Relaxed structures: P63/mcm Y5Si3(0001) on P63/mmc Ti2AlC(0001)

1 cell of Y5Si3(0001) on 7 of Ti2AlC(0001), with [2-1-10] along [5-4-10]; the film is strained by −4.3% and −4.3% in the plane and +2.7% along its normal. The learned potential PET-MAD placed the film on the substrate, for up to three pairs of terminations. DFT then relaxed up to 6 Å on each side of the interface, with the rest of the substrate held and the rest of the film rigid, and the same atoms of each slab alone.

The interface (14 Al, 14 C, 12 Si, 28 Ti and 20 Y atoms), relaxed in r2SCAN+rVV10:
88
Lattice="-1.526 7.9293 0 -6.104 -5.2862 0 0 0 38.4" pbc="T T F"
Al -6.098 -3.526 6.663
Al -4.572 -0.883 6.663
Al -1.52 -0.883 6.663
Al -6.098 1.76 6.663
Al -3.046 1.76 6.663
Al -4.572 4.403 6.663
Al -1.52 4.403 6.663
Ti -6.103 -1.762 8.896
Ti -3.051 -1.763 8.896
Ti -4.577 0.881 8.896
Ti -1.525 0.881 8.896
Ti -6.103 3.524 8.896
Ti -3.051 3.524 8.896
Ti -1.525 6.167 8.896
C -4.577 -2.644 10.059
C -6.103 -0.001 10.059
C -3.051 -0.001 10.059
C -7.629 2.642 10.059
C -4.577 2.642 10.059
C -1.525 2.642 10.059
C -3.051 5.285 10.059
Ti -6.103 -3.525 11.205
Ti -4.577 -0.882 11.205
Ti -1.525 -0.882 11.205
Ti -6.103 1.762 11.205
Ti -3.051 1.762 11.205
Ti -4.577 4.405 11.205
Ti -1.525 4.405 11.205
Al -6.104 -1.762 13.454
Al -3.052 -1.762 13.454
Al -4.578 0.881 13.454
Al -1.526 0.881 13.454
Al -6.104 3.524 13.454
Al -3.052 3.524 13.454
Al -1.526 6.167 13.454
Ti -4.577 -0.896 15.708
Ti -1.502 -0.881 15.705
Ti -3.049 1.778 15.706
Ti -1.517 4.404 15.707
Ti -6.065 -3.544 15.752
Ti -6.087 1.8 15.752
Ti -4.598 4.394 15.757
C -6.099 0.016 16.84
C -3.042 -0.002 16.797
C -1.502 2.644 16.84
C -3.047 5.275 16.842
C -4.574 -2.65 16.927
C -7.607 2.644 16.926
C -4.572 2.652 16.93
Ti -6.109 -1.747 18.005
Ti -3.019 -1.73 17.991
Ti -4.552 0.846 17.986
Ti -1.556 0.886 17.986
Ti -3.02 3.528 18.007
Ti -1.525 6.156 17.997
Ti -6.091 3.532 18.253
Si -6.1 1.148 20.107
Si -0.507 2.048 20.086
Si -4.056 4.695 20.101
Y -4.513 -1.248 20.704
Y -1.24 -0.662 20.701
Y -3.389 1.877 20.698
Y -1.526 4.392 21.802
Y -6.101 3.523 21.987
Si -5.503 -2.11 23.618
Si -3.648 3.167 23.614
Si -1.538 6.856 23.615
Y -2.675 -1.933 23.773
Y -4.911 0.638 23.769
Y -1.567 1.269 23.78
Y -6.101 3.514 25.299
Y -1.524 4.397 25.297
Y -4.52 -1.279 26.864
Y -1.215 -0.644 26.883
Y -3.417 1.895 26.873
Si -6.097 1.049 26.977
Si -0.612 2.101 26.963
Si -3.965 4.756 26.964
Y -6.098 3.52 28.591
Y -1.525 4.388 28.59
Y -2.688 -1.917 30.043
Y -4.887 0.627 30.047
Y -1.583 1.27 30.056
Si -5.543 -2.167 30.325
Si -3.676 3.23 30.327
Si -1.467 6.84 30.294
Y -6.117 3.504 31.876
Y -1.523 4.404 31.877

The strained slab of P63/mcm Y5Si3(0001) alone (12 Si and 20 Y atoms), relaxed in r2SCAN+rVV10:
32
Lattice="-1.526 7.9293 0 -6.104 -5.2862 0 0 0 25.6" pbc="T T F"
Y -4.66 -1.401 6.968
Y -0.996 -0.707 7.03
Y -3.446 2.104 6.97
Si -0.699 2.016 7.162
Si -3.973 4.899 7.167
Si -5.941 1.006 7.282
Y -6.079 3.565 8.572
Y -1.526 4.364 8.572
Y -2.661 -1.916 10.206
Y -4.887 0.641 10.205
Y -1.558 1.272 10.208
Si -1.507 6.87 10.248
Si -5.486 -2.107 10.308
Si -3.659 3.17 10.304
Y -6.098 3.525 11.919
Y -1.521 4.408 11.918
Y -4.517 -1.268 13.485
Y -1.212 -0.633 13.503
Y -3.414 1.906 13.493
Si -6.094 1.06 13.598
Si -0.609 2.112 13.584
Si -3.962 4.767 13.585
Y -6.095 3.531 15.211
Y -1.522 4.399 15.21
Y -2.685 -1.906 16.663
Y -4.885 0.638 16.667
Y -1.581 1.281 16.677
Si -5.54 -2.156 16.946
Si -3.673 3.241 16.947
Si -1.464 6.851 16.915
Y -6.114 3.515 18.497
Y -1.52 4.415 18.497

The interface (14 Al, 14 C, 12 Si, 28 Ti and 20 Y atoms), relaxed in r2SCAN+rVV10:
88
Lattice="-1.526 7.9293 0 -6.104 -5.2862 0 0 0 40.32" pbc="T T F"
Al -6.098 -3.526 7.372
Al -4.572 -0.883 7.372
Al -1.52 -0.883 7.372
Al -6.098 1.76 7.372
Al -3.046 1.76 7.372
Al -4.572 4.403 7.372
Al -1.52 4.403 7.372
Ti -6.103 -1.762 9.604
Ti -3.051 -1.763 9.604
Ti -4.577 0.881 9.604
Ti -1.525 0.881 9.604
Ti -6.103 3.524 9.604
Ti -3.051 3.524 9.604
Ti -1.525 6.167 9.604
C -4.577 -2.644 10.768
C -6.103 -0.001 10.768
C -3.051 -0.001 10.768
C -7.629 2.642 10.768
C -4.577 2.642 10.768
C -1.525 2.642 10.768
C -3.051 5.285 10.768
Ti -6.103 -3.525 11.914
Ti -4.577 -0.882 11.914
Ti -1.525 -0.882 11.914
Ti -6.103 1.762 11.914
Ti -3.051 1.762 11.914
Ti -4.577 4.405 11.914
Ti -1.525 4.405 11.914
Al -6.104 -1.762 14.163
Al -3.052 -1.762 14.163
Al -4.578 0.881 14.163
Al -1.526 0.881 14.163
Al -6.104 3.524 14.163
Al -3.052 3.524 14.163
Al -1.526 6.167 14.163
Ti -6.112 -3.537 16.438
Ti -4.57 -0.883 16.398
Ti -1.498 -0.891 16.44
Ti -6.093 1.784 16.441
Ti -3.036 1.786 16.44
Ti -4.552 4.387 16.441
Ti -1.538 4.399 16.442
C -4.577 -2.648 17.539
C -6.093 0.007 17.543
C -3.031 -0.004 17.538
C -7.618 2.642 17.592
C -1.546 2.63 17.617
C -4.565 2.675 17.622
C -3.017 5.271 17.616
Ti -6.149 -1.759 18.662
Ti -3.031 -1.807 18.66
Ti -4.529 0.921 18.658
Ti -1.531 0.829 18.773
Ti -6.132 3.572 18.773
Ti -1.457 6.178 18.772
Ti -3.045 3.53 18.897
Y -4.593 -0.868 20.734
Si -2.992 1.448 20.925
Si -4.872 4.542 20.921
Si -1.28 4.586 20.92
Y -1.519 -1.212 21.633
Y -6.392 -3.374 21.653
Y -5.8 1.929 21.654
Y -3.079 3.538 23.085
Y -4.597 -0.958 23.445
Si -4.608 1.59 24.839
Si -0.677 3.132 24.881
Si -3.968 5.756 24.924
Y -4.674 -4.036 25.023
Y -1.896 0.595 24.99
Y -1.17 5.998 25
Y -4.614 -0.913 26.562
Y -3.087 3.491 26.563
Y -0.409 1.872 28.136
Y -3.03 6.623 28.134
Si -3.723 -3.193 28.21
Si -3.087 1 28.226
Y -5.829 1.98 28.15
Si -0.928 4.741 28.211
Y -3.081 3.498 29.742
Y -4.621 -0.921 29.929
Y -4.683 -3.977 31.278
Y -1.93 0.559 31.272
Y -7.236 0.671 31.288
Si -4.579 1.654 31.444
Si -0.759 3.119 31.487
Si -3.938 5.695 31.481
Y -3.106 3.484 32.987

The strained slab of P63/mcm Y5Si3(0001) alone (12 Si and 20 Y atoms), relaxed in r2SCAN+rVV10:
32
Lattice="-1.526 7.9293 0 -6.104 -5.2862 0 0 0 25.92" pbc="T T F"
Y -4.631 -0.95 6.475
Si -3.095 0.936 7.893
Si -3.774 -3.124 8.031
Si -6.938 -0.525 8.042
Y -5.728 2.015 8.187
Y -3.011 6.546 8.207
Y -0.484 1.927 8.258
Y -3.081 3.495 9.57
Y -4.558 -0.874 9.73
Si -4.592 1.592 11.303
Si -0.631 3.153 11.271
Y -6.168 3.905 11.339
Si -3.959 5.78 11.29
Y -1.16 6.004 11.336
Y -1.861 0.625 11.394
Y -4.588 -0.896 12.96
Y -3.062 3.507 12.961
Y -0.383 1.889 14.535
Y -5.803 1.996 14.549
Y -3.004 6.639 14.532
Si -3.697 -3.177 14.608
Si -7.006 -0.529 14.609
Si -3.061 1.016 14.624
Y -3.055 3.515 16.141
Y -4.596 -0.905 16.327
Y -4.657 -3.96 17.677
Y -1.905 0.576 17.67
Y -7.21 0.687 17.687
Si -4.553 1.67 17.842
Si -0.734 3.135 17.885
Si -3.912 5.711 17.88
Y -3.08 3.5 19.385

The interface (14 Al, 14 C, 12 Si, 28 Ti and 20 Y atoms), relaxed in r2SCAN+rVV10:
88
Lattice="-1.526 7.9293 0 -6.104 -5.2862 0 0 0 38.4" pbc="T T F"
Ti -6.103 -3.527 7.201
Ti -4.577 -0.884 7.201
Ti -1.525 -0.884 7.201
Ti -6.103 1.76 7.201
Ti -3.051 1.76 7.201
Ti -4.577 4.403 7.201
Ti -1.525 4.403 7.201
C -4.576 -2.646 8.351
C -6.102 -0.003 8.351
C -3.05 -0.003 8.351
C -7.628 2.64 8.351
C -4.576 2.64 8.351
C -1.524 2.64 8.351
C -3.05 5.283 8.351
Ti -6.101 -1.765 9.499
Ti -3.049 -1.765 9.499
Ti -4.575 0.878 9.499
Ti -1.523 0.878 9.499
Ti -6.101 3.522 9.499
Ti -3.049 3.522 9.499
Ti -1.523 6.165 9.499
Al -6.104 -3.524 11.758
Al -4.578 -0.881 11.758
Al -1.526 -0.881 11.758
Al -6.104 1.762 11.758
Al -3.052 1.762 11.758
Al -4.578 4.405 11.758
Al -1.526 4.405 11.758
Ti -6.105 -1.776 14.049
Ti -3.076 -1.743 13.99
Ti -4.572 0.896 14.03
Ti -3.048 3.494 14.005
Ti -1.496 6.196 13.999
Ti -1.504 0.894 14.061
Ti -6.116 3.532 14.063
C -3.051 5.287 15.039
C -4.595 -2.632 15.208
C -6.1 0.007 15.154
C -3.046 0.014 15.167
C -4.58 2.643 15.186
C -1.524 2.628 15.231
C -7.609 2.655 15.236
Ti -1.526 -0.937 16.232
Ti -1.56 4.437 16.232
Ti -4.538 4.451 16.239
Ti -4.573 -0.853 16.316
Ti -6.078 1.734 16.37
Ti -3.067 1.769 16.37
Ti -6.103 -3.513 16.491
Al -2.98 5.255 18.34
Al -6.313 -1.074 18.466
Al -1.806 0.349 18.473
Al -5.198 3.341 18.527
Al -4.426 0.767 18.747
Al -3.791 -1.84 18.862
Al -5.813 -3.446 19.497
Y -7.168 1.549 19.853
Y -2.414 2.853 19.871
Si -4.575 1.451 21.44
Y -2.439 -0.492 21.558
Y -5.082 4.251 21.563
Y -5.733 -1.148 21.663
Si -0.311 1.377 21.867
Si -2.353 5.074 21.908
Y -6.864 1.744 23.254
Y -2.551 2.546 23.254
Si -0.888 4.527 24.802
Y -5.412 -3.076 24.875
Si -1.472 0.306 24.897
Y -3.598 5.492 24.868
Y -4.298 0.074 24.993
Si -4.838 2.943 24.985
Y -6.963 1.706 26.57
Y -2.387 2.587 26.569
Si -6.343 -3.923 28.19
Y -5.762 -1.179 28.173
Y -2.435 -0.536 28.173
Si -4.522 1.339 28.194
Y -5.072 4.191 28.177
Si -2.403 5.059 28.183
Y -6.963 1.702 29.863
Y -2.385 2.594 29.862
Si -6.836 -0.804 31.218
Si -1.574 0.212 31.201
Si -4.852 3.074 31.206
Y -5.514 -3.204 31.368
Y -4.311 0.261 31.362
Y -3.439 5.421 31.37

The strained slab of P63/mcm Y5Si3(0001) alone (12 Si and 20 Y atoms), relaxed in r2SCAN+rVV10:
32
Lattice="-1.526 7.9293 0 -6.104 -5.2862 0 0 0 25.6" pbc="T T F"
Y -6.983 1.774 7.052
Y -2.372 2.555 7.05
Si -4.524 1.419 8.521
Si -2.359 5.062 8.508
Si -0.274 1.342 8.609
Y -5.068 4.2 8.941
Y -5.793 -1.145 8.97
Y -2.43 -0.508 8.969
Y -6.937 1.701 10.337
Y -2.401 2.612 10.338
Si -6.949 -0.756 12.005
Si -1.474 0.307 11.974
Si -4.831 2.955 12.002
Y -5.385 -3.083 12.091
Y -4.278 0.103 12.126
Y -3.584 5.482 12.127
Y -6.966 1.717 13.69
Y -2.39 2.599 13.688
Si -6.346 -3.912 15.31
Y -5.765 -1.167 15.293
Y -2.438 -0.524 15.292
Si -4.525 1.35 15.313
Y -5.074 4.203 15.297
Si -2.406 5.07 15.302
Y -6.966 1.714 16.983
Y -2.388 2.605 16.982
Si -6.838 -0.793 18.337
Si -1.577 0.223 18.32
Si -4.855 3.086 18.325
Y -5.516 -3.193 18.488
Y -4.313 0.273 18.482
Y -3.442 5.433 18.489
